Relaxed point defects in TeF4 (P212121)

Each is one defect in a periodic cell, named by the atoms that it adds and removes. Nearby atoms may have rearranged, and its site needn't be the most stable one. Unless it was free, the lattice is the bulk crystal's, which may come from another functional.

One interstitial Te atom (F64Te17, charge +3, atomic moments summing to 0.7 μB), loosely relaxed in r2SCAN+rVV10:
81
Lattice="0 6.4432 -8.9734 0 6.4432 8.9734 9.789 6.4432 0" pbc="T T T"
F 1.575 6.96 -7.273
F 5.966 10.333 -6.998
F 3.571 9.95 -5.998
Te 0.736 6.695 -5.624
F 1.389 8.473 -5.307
F 6.57 8.099 -5.163
F 7.267 12.089 -5.076
F 2.429 6.073 -5.018
F 9.745 10.4 -3.992
F 4.048 8.13 -3.873
F 4.927 10.499 -3.748
F 8.796 14.431 -3.739
Te 8.107 9.671 -3.445
Te 3.265 9.76 -3.313
F 5.671 12.841 -2.935
F 5.637 5.99 -2.73
F 1.747 8.013 -2.504
F 7.812 11.6 -2.489
F 6.688 8.205 -2.359
F 2.997 5.252 -2.266
F 0.593 5.798 -2.333
F 3.094 11.657 -2.3
F 6.804 14.942 -2.032
F 8.887 9.443 -1.771
F 9.1 15.955 -1.699
F 3.885 9.316 -1.613
Te 6.566 12.771 -1.306
Te 6.626 6.514 -1.246
Te 1.791 6.569 -1.157
Te 1.736 12.953 -1.178
F 5.694 11.142 -0.987
F 1.013 11.255 -0.729
F 0.073 0.774 -0.591
F 6.061 4.642 -0.572
F 4.939 7.084 -0.582
F 4.894 13.527 -0.619
F 0.201 7.293 -0.394
F 1.282 4.748 -0.073
F 7.077 8.748 0.239
F 7.919 11.212 0.311
F 7.861 15.342 0.53
Te 5.364 15.763 0.506
F 2.625 2.688 0.627
F 2.453 8.797 0.61
F 3.251 11.262 0.586
F 8.544 17.816 0.641
F 3.536 5.187 1.128
Te 8.568 9.604 1.074
Te 4.053 9.678 1.195
Te 9.4 16.266 1.21
F 6.47 6.537 1.691
F 6.71 13.065 1.735
Te 2.177 4.092 1.798
F 1.404 6.446 1.924
F 4.686 14.465 1.884
F 5.228 11.123 2.202
F 4.341 7.7 2.343
F 9.02 7.773 2.286
F 0.728 11.179 2.325
F 9.432 11.012 2.367
F 9.154 14.078 2.406
F 7.366 9.739 2.47
F 3.092 9.901 2.777
F 8.403 16.402 2.781
Te 5.608 6.413 3.333
Te 5.696 12.94 3.297
Te 0.426 6.52 3.583
F 2.115 5.392 3.911
F 1.435 8.054 3.913
F 6.306 8.006 3.956
F 7.188 12.031 3.992
F 4.758 10.422 4.864
F 9.708 10.403 4.992
F 3.805 8.019 5.09
F 8.883 14.403 5.143
Te 3.145 9.718 5.58
Te 8.094 9.692 5.725
F 0.877 6.277 6.156
F 7.999 11.715 6.642
F 1.885 8.502 6.816
F 4.158 9.499 7.138

One interstitial Te atom (F64Te17, charge -3, atomic moments summing to 0.6 μB), loosely relaxed in r2SCAN+rVV10:
81
Lattice="0 6.4432 -8.9734 0 6.4432 8.9734 9.789 6.4432 0" pbc="T T T"
F 3.135 8.446 -8.706
Te 4.507 9.511 -7.857
F 1.781 6.386 -7.05
F 5.451 10.833 -6.655
F 9.167 13.25 -6.529
F 3.351 9.565 -6.382
Te 0.832 6.167 -5.432
F 7.252 12.008 -5.157
F 1.328 7.958 -5.092
F 6.243 8.061 -5.058
F 2.681 5.693 -4.874
F 9.762 10.197 -4.028
F 4.903 10.47 -3.996
F 3.894 8.01 -3.93
Te 8.032 9.558 -3.496
F 0.447 10.426 -3.467
Te 3.197 9.782 -3.414
F 8.91 14.524 -3.357
F 5.814 12.942 -3.277
F 0.862 6.307 -2.739
F 5.348 6.215 -2.623
F 8.161 11.606 -2.635
F 6.696 8.29 -2.489
F 6.761 15.453 -2.412
F 1.855 8.533 -2.268
F 2.954 11.412 -2.345
F 2.981 5.249 -2.155
F 8.889 9.281 -1.872
F 4.155 9.338 -1.846
Te 6.949 12.91 -1.497
F 5.971 11.317 -1.444
F 8.952 16.233 -1.43
Te 1.806 6.669 -1.159
Te 6.371 6.564 -1.091
F 0.151 7.471 -0.599
F 5.856 4.813 -0.524
F 0.959 5.108 -0.545
F 9.073 6.761 -0.532
F 5.439 13.574 -0.518
F 4.596 7.116 -0.416
F 0.859 11.371 -0.24
F 6.768 9.144 -0.043
F 7.828 12.096 -0.008
F 2.344 9.067 0.39
F 3.572 11.434 0.363
F 7.459 15.125 0.515
F 3.49 4.549 0.559
Te 0.606 2.692 0.801
F 8.127 17.603 0.846
Te 4.059 9.726 1.004
Te 9.058 16.007 1.125
Te 7.934 9.514 1.574
F 6.414 6.693 1.735
F 2.026 6.874 1.834
F 6.725 12.982 2.012
F 4.47 13.887 2.136
F 5.381 10.865 2.158
F 9.454 13.982 2.172
F 0.567 4.989 2.338
F 4.438 8.081 2.429
F 0.479 10.717 2.38
F 3.053 10.156 2.506
F 8.095 16.007 2.756
Te 1.001 6.549 3.392
Te 5.645 6.514 3.468
Te 5.575 12.795 3.45
F 8.798 9.591 3.586
F 1.684 8.354 3.804
F 2.705 5.724 3.909
F 6.581 8.086 3.881
F 7.169 12.002 4.184
F 4.853 10.384 4.864
F 8.735 14.341 4.922
F 3.851 8.017 5.189
Te 3.18 9.73 5.614
Te 8.356 9.885 5.709
F 0.597 6.509 6.4
F 1.888 8.72 6.794
F 7.657 12 6.773
F 4.223 9.551 7.151
Te 1.192 6.752 8.188

One interstitial Te atom (F64Te17, charge -4), loosely relaxed in r2SCAN+rVV10:
81
Lattice="0 6.4432 -8.9734 0 6.4432 8.9734 9.789 6.4432 0" pbc="T T T"
F 3.139 8.532 -8.839
Te 4.581 9.501 -7.938
F 1.947 6.348 -6.865
F 9.269 13.228 -6.668
F 5.557 10.587 -6.604
F 3.331 9.575 -6.543
Te 0.786 6.173 -5.394
F 7.265 11.901 -5.26
F 1.328 7.978 -5.114
F 2.539 5.56 -4.627
F 4.08 7.99 -4.172
F 0.007 3.71 -4.011
F 5.003 10.441 -3.981
Te 8.043 9.439 -3.648
Te 3.304 9.661 -3.513
F 0.755 10.375 -3.512
F 5.792 12.887 -3.324
F 9.122 14.725 -3.069
F 7.994 11.513 -2.752
F 0.635 6.104 -2.558
F 6.609 8.332 -2.6
F 2.031 8.244 -2.483
F 2.993 11.2 -2.324
F 4.612 6.21 -2.241
F 8.799 9.214 -1.971
F 2.464 4.636 -1.935
F 4.234 9.161 -1.923
Te 6.982 12.93 -1.615
F 5.91 11.426 -1.366
Te 1.825 6.526 -1.173
F 9.057 16.457 -1.24
Te 6.193 6.681 -1.139
Te 1.564 13.151 -0.768
F 8.058 6.723 -0.559
F 0.373 7.654 -0.614
F 5.529 13.734 -0.615
F 6.073 4.865 -0.525
F 7.966 12.141 -0.188
F 6.728 9.356 -0.147
F 0.882 5.354 -0.047
F 0.759 11.605 0.043
F 3.97 7.569 0.236
F 2.246 9.257 0.154
F 3.542 11.396 0.35
F 7.679 15.051 0.439
Te 0.476 2.684 0.496
F 3.689 4.653 0.514
Te 3.993 9.566 0.847
F 8.163 17.519 1.004
Te 9.2 15.998 1.091
Te 7.895 9.375 1.481
F 6.335 6.53 1.627
F 6.794 12.982 1.828
F 2.198 6.777 1.962
F 4.575 13.957 2.018
F 9.606 13.727 2.115
F 5.4 11.006 2.18
F 3.009 9.918 2.413
F 0.854 4.721 2.517
F 0.538 10.77 2.514
F 4.721 8.188 2.573
F 8.291 15.78 2.742
Te 5.68 12.681 3.285
Te 1.07 6.404 3.43
Te 5.677 6.487 3.411
F 6.498 14.354 3.824
F 6.793 7.898 3.876
F 1.646 8.257 3.869
F 8.693 9.528 3.861
F 7.254 11.757 3.898
F 2.792 5.687 4.074
F 4.78 10.441 4.774
F 8.831 14.211 4.939
F 3.978 7.964 5.053
Te 3.196 9.622 5.522
Te 8.608 10.084 5.748
F 6.9 9.248 6.227
F 7.021 12.322 6.341
F 1.978 8.348 6.67
F 0.377 6.345 6.771
F 4.316 9.467 7.01

One interstitial F atom (F65Te16, charge -1), relaxed in r2SCAN+rVV10:
81
Lattice="0 6.4432 -8.9734 0 6.4432 8.9734 9.789 6.4432 0" pbc="T T T"
Te 3.804 9.525 -7.533
F 1.621 6.629 -7.22
F 5.585 11.227 -6.799
F 8.054 9.869 -6.304
Te 0.691 6.415 -5.619
F 3.839 9.888 -5.506
F 6.226 8.108 -5.188
F 2.312 5.58 -5.025
F 7.362 12.166 -5.047
F 1.51 7.961 -4.93
F 9.653 10.412 -4.037
F 8.797 14.428 -3.842
F 4.052 7.998 -3.637
F 5.052 10.427 -3.494
Te 8.008 9.68 -3.379
Te 3.324 9.688 -3.282
F 5.718 6.186 -2.767
F 5.692 12.867 -2.792
F 0.723 6.132 -2.733
F 3.01 5.267 -2.264
F 7.834 11.632 -2.327
F 3.064 11.792 -2.313
F 1.865 8.286 -2.24
F 6.758 8.443 -2.238
F 6.841 15.01 -2.21
F 8.997 9.463 -1.809
F 9.104 15.944 -1.823
F 3.97 9.468 -1.521
Te 1.686 6.452 -1.16
Te 1.731 12.928 -1.191
Te 6.622 12.962 -1.182
Te 6.616 6.411 -1.146
F 1.031 11.241 -0.678
F 5.804 11.329 -0.718
F 0.072 0.797 -0.555
F 0.956 4.756 -0.628
F 5.903 4.754 -0.643
F 4.953 7.149 -0.557
F 0.008 7.187 -0.56
F 5.035 13.758 -0.527
F 2.89 2.213 -0.012
F 7.428 8.909 0.392
F 7.417 15.348 0.435
F 8.181 11.325 0.474
F 2.455 8.91 0.565
F 3.405 11.309 0.635
F 8.356 17.771 0.586
F 3.259 4.792 0.812
Te 4.133 9.626 1.115
Te 8.999 9.736 1.088
Te 9.047 16.084 1.107
F 6.7 6.872 1.74
F 6.438 13.151 1.701
F 1.622 6.761 1.779
F 2.03 2.951 2.036
F 4.343 7.662 2.125
F 0.239 4.751 2.202
F 0.527 10.843 2.25
F 5.459 10.918 2.2
F 9.143 14.116 2.2
F 9.309 7.803 2.304
F 4.077 13.886 2.309
F 7.976 9.902 2.633
F 3.244 9.863 2.738
Te 5.705 6.45 3.276
Te 5.588 12.82 3.33
Te 0.682 6.531 3.374
F 1.405 8.232 3.818
F 6.412 8.168 3.846
F 2.326 5.708 3.92
F 7.312 12.178 3.877
F 4.805 10.509 4.84
F 3.887 8.078 4.914
F 9.762 10.389 4.888
F 8.731 14.442 5.084
Te 3.193 9.715 5.528
Te 8.108 9.687 5.581
F 0.753 6.225 6.208
F 1.931 8.407 6.605
F 7.935 11.659 6.701
F 4.246 9.482 7.024

One interstitial F atom (F65Te16, charge +1), loosely relaxed in r2SCAN+rVV10:
81
Lattice="0 6.4432 -8.9734 0 6.4432 8.9734 9.789 6.4432 0" pbc="T T T"
Te 4.035 9.703 -7.782
F 1.779 6.647 -7.054
F 5.474 10.734 -6.73
F 9.295 14.006 -6.678
F 8.113 9.951 -6.281
F 3.238 9.865 -6.086
Te 0.762 6.367 -5.542
F 6.352 8.122 -5.207
F 1.51 8.026 -4.958
F 7.364 12.136 -5.009
F 2.422 5.55 -4.897
F 4.82 10.371 -3.976
F 0.008 3.858 -3.873
F 3.935 7.971 -3.751
F 8.774 14.393 -3.794
Te 3.156 9.615 -3.414
Te 8.08 9.646 -3.307
F 5.64 6.297 -2.801
F 5.785 12.766 -2.781
F 0.828 6.237 -2.731
F 2.957 12.307 -2.491
F 3.099 5.27 -2.28
F 6.809 15.043 -2.252
F 1.928 8.454 -2.234
F 6.694 8.525 -2.208
F 7.96 11.542 -2.241
F 9.091 15.98 -1.791
F 8.998 9.321 -1.697
F 3.947 9.8 -1.736
Te 1.576 12.895 -1.423
Te 6.542 6.474 -1.182
Te 6.734 12.983 -1.186
Te 1.729 6.469 -1.118
F 1.378 11.209 -0.752
F 1.031 4.78 -0.667
F 5.79 4.823 -0.67
F 4.887 7.249 -0.587
F 5.902 11.405 -0.606
F 5.207 13.879 -0.555
F 0.075 7.22 -0.543
F 0.182 0.588 -0.385
F 2.833 13.407 -0.237
F 7.465 15.367 0.463
F 8.466 17.751 0.492
F 2.603 8.852 0.617
F 7.387 8.87 0.581
F 2.241 2.779 0.722
F 8.361 11.276 0.669
F 3.459 5.025 0.82
F 3.546 11.215 0.831
Te 9.087 16.089 1.143
Te 9.062 9.6 1.173
Te 4.266 9.548 1.269
F 6.561 13.061 1.637
F 6.577 6.53 1.716
F 1.546 6.661 1.686
F 0.57 4.385 2.231
F 4.313 7.458 2.236
F 4.338 14.119 2.204
F 9.107 14.118 2.219
F 0.589 10.921 2.271
F 5.565 10.778 2.352
F 8.159 9.797 2.791
F 3.349 9.711 2.904
Te 5.673 6.338 3.336
Te 0.614 6.404 3.282
Te 5.663 12.89 3.256
F 6.3 8.06 3.791
F 2.265 5.691 3.929
F 1.329 8.056 3.854
F 7.33 12.189 3.884
F 0.038 3.88 4.93
F 3.849 8.149 5.109
F 4.854 10.52 5.084
F 8.735 14.367 5.185
Te 8.131 9.681 5.581
Te 3.193 9.86 5.565
F 0.443 6.022 6.179
F 7.809 11.663 6.69
F 1.641 8.128 6.793
F 3.842 9.429 7.26

One interstitial F atom (F65Te16, atomic moments summing to 0.9 μB), loosely relaxed in r2SCAN+rVV10:
81
Lattice="0 6.4432 -8.9734 0 6.4432 8.9734 9.789 6.4432 0" pbc="T T T"
Te 4.012 9.646 -7.759
F 1.731 6.671 -7.094
F 5.467 10.692 -6.717
F 9.262 14.059 -6.673
F 8.151 9.937 -6.282
F 3.242 9.826 -6.059
Te 0.76 6.377 -5.556
F 6.333 8.119 -5.174
F 1.48 8.026 -4.954
F 7.301 12.102 -5
F 2.411 5.591 -4.928
F 4.854 10.428 -3.919
F 9.739 10.4 -3.928
F 8.711 14.368 -3.816
F 3.944 8.027 -3.724
Te 3.192 9.688 -3.313
Te 8.054 9.693 -3.335
F 5.666 6.268 -2.785
F 0.84 6.284 -2.739
F 5.768 12.817 -2.723
F 3.009 11.981 -2.483
F 7.947 11.604 -2.264
F 3.064 5.269 -2.226
F 1.94 8.496 -2.165
F 6.722 8.496 -2.232
F 6.808 15.071 -2.238
F 9.099 15.946 -1.817
F 8.979 9.399 -1.734
F 4.064 9.695 -1.667
Te 6.586 6.463 -1.174
Te 6.763 13.021 -1.157
Te 1.74 6.474 -1.114
F 1.217 11.249 -0.763
F 1.012 4.796 -0.664
F 5.835 4.815 -0.65
F 0.069 7.222 -0.55
F 4.931 7.233 -0.572
F 5.913 11.45 -0.568
F 0.04 0.676 -0.505
F 5.281 13.948 -0.463
F 2.929 13.42 -0.265
F 7.502 15.363 0.463
F 8.468 17.757 0.535
F 2.588 8.847 0.631
F 7.372 8.839 0.565
F 8.346 11.256 0.643
F 2.216 2.765 0.756
F 3.472 4.974 0.827
F 3.504 11.212 0.842
Te 9.13 16.094 1.134
Te 9.052 9.576 1.157
Te 4.248 9.559 1.268
F 6.554 6.492 1.72
F 1.541 6.619 1.657
F 6.567 13.055 1.708
F 0.548 4.348 2.235
F 4.294 7.435 2.206
F 9.138 14.118 2.207
F 0.629 10.884 2.268
F 4.318 14.058 2.256
F 5.54 10.797 2.357
F 8.115 9.81 2.758
F 3.356 9.685 2.91
Te 5.62 6.31 3.324
Te 0.639 6.395 3.284
Te 5.656 12.871 3.319
F 6.256 8.028 3.779
F 1.362 8.059 3.799
F 2.315 5.688 3.863
F 7.335 12.184 3.94
F 0.038 3.813 4.897
F 4.856 10.425 5.134
F 8.74 14.451 5.111
F 3.837 8.057 5.154
Te 8.126 9.677 5.568
Te 3.169 9.753 5.63
F 0.492 6.095 5.926
F 1.683 8.441 6.633
F 7.853 11.652 6.707
F 3.915 9.432 7.305
Te 1.579 6.504 7.483

One Te vacancy (F64Te15, charge -2), loosely relaxed in r2SCAN+rVV10:
79
Lattice="0 6.4432 -8.9734 0 6.4432 8.9734 9.789 6.4432 0" pbc="T T T"
F 5.66 11.107 -7.227
F 4.269 8.636 -6.659
F 6.062 7.741 -5.002
F 7.42 11.817 -4.937
F 2.166 9.046 -4.816
F 4.643 10.106 -3.992
F 9.522 10.282 -4.008
F 8.993 14.518 -3.971
Te 7.897 9.606 -3.366
F 3.674 7.927 -3.169
Te 2.936 9.638 -3.204
F 0.674 6.232 -2.966
F 5.468 6.198 -2.914
F 2.972 5.06 -2.772
F 5.615 12.626 -2.743
F 6.846 14.807 -2.422
F 1.527 8.536 -2.15
F 7.803 11.388 -2.244
F 6.576 8.271 -2.125
F 8.847 9.225 -1.792
F 8.898 16.015 -1.84
Te 1.776 6.292 -1.472
F 2.848 12.725 -1.442
Te 6.399 6.313 -1.306
F 3.985 9.665 -1.33
Te 6.573 12.941 -1.154
F 1.056 4.58 -1.107
F 5.637 4.58 -1.054
F 1.242 1.813 -0.938
F 4.744 7.035 -0.67
Te 1.176 12.889 -0.717
F 1.074 11.055 -0.606
F 5.685 11.391 -0.558
F 5.069 13.938 -0.626
F 0.266 6.877 -0.442
F 9.244 6.625 -0.115
F 8.009 17.329 0.345
F 3.041 5.305 0.355
F 7.468 14.777 0.414
F 2.531 8.63 0.52
F 7.478 8.985 0.533
F 8.035 11.508 0.623
F 3.376 11.122 0.759
Te 4.217 9.467 0.873
F 1.82 13.063 0.976
Te 3.868 3.59 1.108
Te 9.039 9.878 1.108
Te 9.02 15.888 1.053
F 2.073 2.971 1.163
F 5.885 13.017 1.649
F 7.164 6.585 1.866
F 4.825 7.396 1.943
F 9.502 8.24 1.99
F 0.234 10.785 2.013
F 5.587 10.525 2.107
F 0.639 5.065 2.326
F 0.116 7.995 2.45
F 3.398 9.488 2.647
F 7.902 15.974 2.554
F 3.419 4.517 2.659
F 2.283 6.953 2.659
F 8.179 10.151 2.763
F 7.981 12.764 3.028
Te 5.907 6.267 3.204
Te 6.051 12.398 3.39
F 4.12 12.459 3.442
Te 0.826 6.5 3.708
F 6.573 7.939 3.873
F 2.212 5.551 4.676
F 4.012 7.944 4.717
F 1.501 8.132 4.853
Te 3.208 9.616 5.049
F 9.692 10.551 4.977
F 5.008 10.19 5.08
F 8.567 14.334 5.107
Te 8.078 9.615 5.461
F 7.722 11.777 6.392
F 0.46 6.293 6.57
F 3.327 9.077 6.827

One Te vacancy (F64Te15), loosely relaxed in r2SCAN+rVV10:
79
Lattice="0 6.4432 -8.9734 0 6.4432 8.9734 9.789 6.4432 0" pbc="T T T"
Te 4.251 9.708 -8.113
F 8.311 11.334 -8.021
F 5.33 10.895 -6.816
F 3.382 9.44 -6.49
F 7.26 11.894 -5.125
F 5.651 8.039 -5.023
F 1.844 9.932 -4.538
F 4.5 10.178 -4.201
F 0.135 3.799 -3.912
F 8.993 14.753 -3.772
F 3.205 7.926 -3.716
Te 8.25 9.602 -3.403
Te 3.038 9.681 -3.205
F 0.911 6.46 -2.949
F 5.88 12.443 -2.871
F 2.929 11.415 -2.62
F 5.258 6.344 -2.465
F 8.203 11.608 -2.388
F 2.859 5.064 -2.297
F 6.72 8.316 -2.317
F 6.883 14.661 -2.252
F 1.654 9.175 -2.095
F 4.187 9.311 -1.815
F 8.996 9.252 -1.745
F 8.781 16.195 -1.618
Te 1.658 6.324 -1.269
Te 6.807 12.679 -1.236
Te 6.467 6.611 -1.071
F 6.122 10.945 -0.909
F 0.858 4.724 -0.808
F 0.008 7.125 -0.699
Te 1.542 12.915 -0.589
F 5.122 13.322 -0.594
F 5.799 4.884 -0.504
F 0.925 11.152 -0.382
F 4.771 7.372 -0.268
F 9.693 7.31 -0.211
F 2.617 2.465 0.226
F 3.579 11.049 0.215
F 3.361 4.868 0.539
F 2.56 8.721 0.498
F 8.191 11.467 0.63
F 7.064 15.533 0.609
F 7.226 8.976 0.74
Te 4.174 9.437 1.066
Te 8.908 16.027 1.224
Te 8.932 9.7 1.286
F 1.645 12.879 1.32
F 1.744 6.562 1.573
F 6.471 6.671 1.745
F 4.352 13.516 1.901
F 6.897 13.395 1.978
F 5.61 11.256 2.174
F 0.603 4.47 2.317
F 0.488 10.32 2.315
F 9.381 13.854 2.297
F 4.273 7.818 2.399
F 9.192 8.203 2.436
F 3.32 10.128 2.57
F 7.973 10.291 2.806
F 7.983 15.961 2.878
Te 5.574 12.854 3.106
Te 1.011 6.396 3.293
Te 5.678 6.359 3.39
F 2.815 5.76 3.645
F 1.715 8.131 3.657
F 6.519 7.946 3.926
F 4.161 12.29 4.102
F 6.812 12.204 4.279
F 5.111 9.988 4.925
F 8.811 14.334 5.015
F 9.361 10.834 5.102
F 3.935 7.717 5.271
Te 3.311 9.474 5.533
Te 7.934 9.745 5.692
F 1.947 8.638 6.627
F 0.665 6.265 6.663
F 7.617 11.976 6.72
F 4.255 9.448 7.168

One Te vacancy (F64Te15, charge -1, atomic moments summing to 0.9 μB), loosely relaxed in r2SCAN+rVV10:
79
Lattice="0 6.4432 -8.9734 0 6.4432 8.9734 9.789 6.4432 0" pbc="T T T"
Te 4.188 9.584 -7.973
F 5.372 10.909 -6.836
F 3.149 9.872 -6.482
F 1.34 6.812 -6.045
F 2.383 5.975 -5.601
F 7.187 11.936 -4.976
F 6.22 8.074 -4.95
F 1.797 9.432 -4.515
F 4.637 10.254 -4.185
F 0.019 3.91 -3.888
F 8.88 14.676 -3.938
F 3.61 7.908 -3.677
Te 8.144 9.62 -3.371
Te 3.126 9.644 -3.166
F 0.854 6.453 -2.876
F 5.711 12.524 -2.698
F 5.508 6.242 -2.643
F 2.931 5.136 -2.424
F 6.792 8.355 -2.27
F 3.071 11.64 -2.208
F 7.969 11.601 -2.223
F 6.858 14.689 -2.242
F 1.812 8.768 -2.003
F 8.93 16.05 -1.759
F 4.291 9.34 -1.673
F 9.006 9.319 -1.747
Te 1.699 6.38 -1.238
Te 6.54 6.483 -1.098
Te 6.672 12.804 -1.106
Te 1.745 12.919 -1.086
F 0.936 4.725 -0.86
F 5.907 4.747 -0.644
F 0.075 7.118 -0.571
F 5.896 11.15 -0.603
F 1.017 11.259 -0.573
F 5.001 13.576 -0.518
F 0.149 0.787 -0.41
F 4.849 7.127 -0.398
F 3.372 4.728 0.338
F 2.588 2.231 0.389
F 7.259 15.374 0.527
F 7.326 8.847 0.599
F 2.542 8.877 0.576
F 3.425 11.319 0.644
F 8.231 11.349 0.65
F 8.337 17.738 0.721
Te 4.179 9.647 1.166
Te 8.995 9.609 1.196
Te 9.024 16.04 1.151
F 1.794 6.545 1.692
F 6.593 6.628 1.804
F 6.611 13.152 1.872
F 0.527 10.531 2.225
F 9.329 13.899 2.203
F 4.36 14.144 2.205
F 0.569 4.446 2.269
F 4.385 7.753 2.305
F 9.356 8.018 2.253
F 5.462 10.945 2.256
F 3.246 9.939 2.766
F 8.017 10.008 2.753
F 8.068 16.094 2.769
Te 0.848 6.35 3.302
Te 5.621 6.353 3.362
Te 5.567 12.869 3.378
F 1.563 8.066 3.764
F 2.56 5.665 3.924
F 6.4 7.967 3.97
F 7.148 12.112 4.109
F 4.815 10.343 4.951
F 9.411 10.742 4.983
F 8.84 14.397 5.056
F 3.913 7.899 5.155
Te 3.16 9.581 5.56
Te 7.961 9.725 5.624
F 0.815 6.222 6.297
F 1.878 8.425 6.743
F 7.819 11.855 6.723
F 4.113 9.429 7.162

One Te vacancy (F64Te15, charge +1, atomic moments summing to 0.9 μB), loosely relaxed in r2SCAN+rVV10:
79
Lattice="0 6.4432 -8.9734 0 6.4432 8.9734 9.789 6.4432 0" pbc="T T T"
F 8.286 11.399 -8.281
Te 4.189 9.551 -7.972
F 5.303 10.835 -6.832
F 4.4 7.72 -6.718
F 3.07 9.819 -6.525
F 1.582 6.749 -5.853
F 2.49 5.76 -5.415
F 6.306 8.073 -4.951
F 7.178 11.994 -4.977
F 1.895 9.678 -4.403
F 4.552 10.116 -4.243
F 8.887 14.691 -4.014
F 0.038 3.984 -3.827
F 3.51 7.788 -3.66
Te 8.169 9.675 -3.344
Te 3.208 9.522 -3.15
F 5.518 6.254 -2.706
F 0.927 6.511 -2.749
F 5.606 12.459 -2.7
F 2.99 11.252 -2.554
F 2.931 5.105 -2.339
F 6.843 8.339 -2.276
F 7.947 11.692 -2.253
F 6.821 14.62 -2.306
F 1.899 8.963 -1.977
F 4.416 9.321 -1.789
F 8.964 15.984 -1.79
F 8.971 9.431 -1.671
Te 1.717 6.297 -1.093
Te 6.522 6.44 -1.133
Te 6.606 12.84 -1.146
Te 1.737 13.112 -1.12
F 0.916 4.658 -0.76
F 5.854 4.723 -0.699
F 5.927 11.138 -0.581
F 4.914 13.562 -0.561
F 4.838 7.132 -0.456
F 0.966 11.485 -0.534
F 0.215 1.001 -0.394
F 0.109 7.066 -0.447
F 3.345 4.687 0.331
F 2.57 2.118 0.373
F 2.573 8.811 0.55
F 7.386 8.785 0.538
F 7.202 15.443 0.507
F 3.409 11.247 0.569
F 8.326 11.306 0.645
Te 8.969 16.143 1.136
Te 4.175 9.625 1.183
Te 8.928 9.621 1.261
F 1.73 6.451 1.722
F 6.534 6.617 1.788
F 6.66 13.136 1.84
F 9.523 8.063 2.118
F 0.51 4.144 2.154
F 0.48 10.616 2.22
F 5.448 10.952 2.243
F 4.334 7.711 2.309
F 9.36 13.997 2.296
F 3.223 9.905 2.763
F 7.888 9.906 2.752
F 8.01 16.178 2.751
Te 5.59 6.376 3.371
Te 0.829 6.468 3.364
Te 5.646 12.871 3.374
F 1.54 8.126 3.826
F 6.339 8.008 3.936
F 2.529 5.776 3.964
F 7.244 12.089 4.052
F 4.828 10.39 4.94
F 9.415 10.725 4.935
F 8.925 14.466 5.104
F 3.88 7.924 5.158
Te 3.192 9.643 5.562
Te 7.967 9.724 5.625
F 0.836 6.291 6.264
F 7.821 11.796 6.706
F 1.79 8.504 6.786
F 4.128 9.399 7.153

One Te vacancy (F64Te15, charge +2), loosely relaxed in r2SCAN+rVV10:
79
Lattice="0 6.4432 -8.9734 0 6.4432 8.9734 9.789 6.4432 0" pbc="T T T"
F 2.696 8.348 -8.784
Te 4.146 9.517 -8.082
F 1.143 6.45 -7.916
F 5.165 10.852 -6.919
F 3 9.614 -6.637
F 2.246 6.157 -5.928
F 6.493 8.166 -5.295
F 6.979 11.647 -5.15
F 2.654 5.777 -4.629
F 1.901 9.61 -4.407
F 4.475 10.331 -4.4
F 0.243 3.856 -3.77
F 8.948 14.834 -3.848
F 3.765 7.953 -3.713
Te 8.321 9.589 -3.43
Te 3.252 9.641 -3.214
F 0.917 6.648 -2.867
F 5.43 6.177 -2.771
F 5.703 12.381 -2.757
F 2.823 11.362 -2.705
F 6.772 8.267 -2.533
F 8.019 11.493 -2.428
F 2.803 5.055 -2.326
F 6.805 14.684 -2.278
F 2.096 8.934 -1.964
F 4.532 9.673 -1.9
F 8.93 9.221 -1.74
F 8.811 16.043 -1.566
Te 1.643 6.297 -1.211
Te 6.383 6.562 -1.212
Te 6.741 12.765 -1.245
F 0.652 4.772 -0.949
F 1.089 11.052 -0.715
Te 1.779 12.818 -0.674
F 5.74 4.862 -0.623
F 0.051 7.238 -0.583
F 4.674 7.297 -0.634
F 5.112 13.481 -0.576
F 6.151 11.105 -0.546
F 3.135 4.546 0.266
F 0.289 2.587 0.42
F 3.378 11.386 0.483
F 2.431 8.868 0.639
F 7.423 8.855 0.612
F 8.467 17.795 0.554
F 7.398 15.485 0.749
Te 9.145 16.089 0.929
F 8.588 11.116 1.03
Te 4.094 9.677 1.17
F 1.372 6.168 1.613
F 6.438 6.589 1.699
Te 8.82 9.409 1.677
F 6.728 12.994 1.674
F 9.165 14.155 2.029
F 4.513 14.082 2.095
F 5.391 10.933 2.213
F 4.384 7.994 2.347
F 8.998 7.736 2.375
F 0.355 3.66 2.746
F 3.096 10.116 2.681
F 8.958 16.593 2.711
F 7.617 9.804 3.018
Te 5.54 6.293 3.304
Te 0.574 6.542 3.265
Te 5.757 12.915 3.262
F 1.431 8.188 3.392
F 2.201 5.882 3.978
F 6.524 7.712 4.003
F 7.395 12.192 3.958
F 4.918 10.195 4.937
F 4.003 7.781 5.041
F 9.095 14.325 5.009
F 9.466 10.859 5.255
Te 3.232 9.434 5.526
Te 7.943 9.831 5.742
F 1.987 8.197 6.513
F 7.725 11.839 6.769
F 4.159 9.325 7.144
F 0.085 6.868 7.73
